Relaxed structures: P63/mmc V2AlC(0001) on P42/mnm TaO2(100)

2 cells of V2AlC(0001) on 1 of TaO2(100), with [11-20] along [001]; the film is strained by −0.8% and −0.9% in the plane and +0.5% along its normal. The learned potential PET-MAD placed the film on the substrate, for up to three pairs of terminations. DFT then relaxed up to 6 Å on each side of the interface, with the rest of the substrate held and the rest of the film rigid, and the same atoms of each slab alone.

The slab of P42/mnm TaO2(100) alone (10 O and 5 Ta atoms), relaxed in r2SCAN+rVV10:
15
Lattice="2.8534 0 0 0 4.948 0 0 0 25.6" pbc="T T F"
O 1.43 0.385 6.713
Ta 0.005 4.895 7.949
O 1.429 3.616 8.643
O 2.849 1.283 9.3
Ta 1.426 2.454 10.326
O 2.849 3.616 11.296
O 1.424 1.103 11.747
Ta 0 0 12.792
O 1.426 3.835 13.813
O 2.851 1.333 14.317
Ta 1.425 2.495 15.242
O 2.851 3.662 16.332
O 1.424 1.326 16.96
Ta 2.851 0.059 17.655
O 1.425 4.586 18.868

The strained slab of P63/mmc V2AlC(0001) alone (4 Al, 4 C and 8 V atoms), relaxed in r2SCAN+rVV10:
16
Lattice="2.8534 0 0 0 4.948 0 0 0 25.6" pbc="T T F"
V 1.426 0.133 7.286
V 2.853 2.607 7.286
C 1.426 1.79 8.34
C 2.853 4.265 8.34
V 2.853 0.971 9.501
V 1.426 3.445 9.501
Al 1.426 0.139 11.675
Al 2.853 2.613 11.675
V 0.001 0.964 13.83
V 1.428 3.438 13.83
C 1.428 1.788 14.974
C 0.002 4.262 14.974
V 1.429 0.139 16.104
V 0.002 2.613 16.104
Al 0.005 0.96 18.313
Al 1.431 3.434 18.313
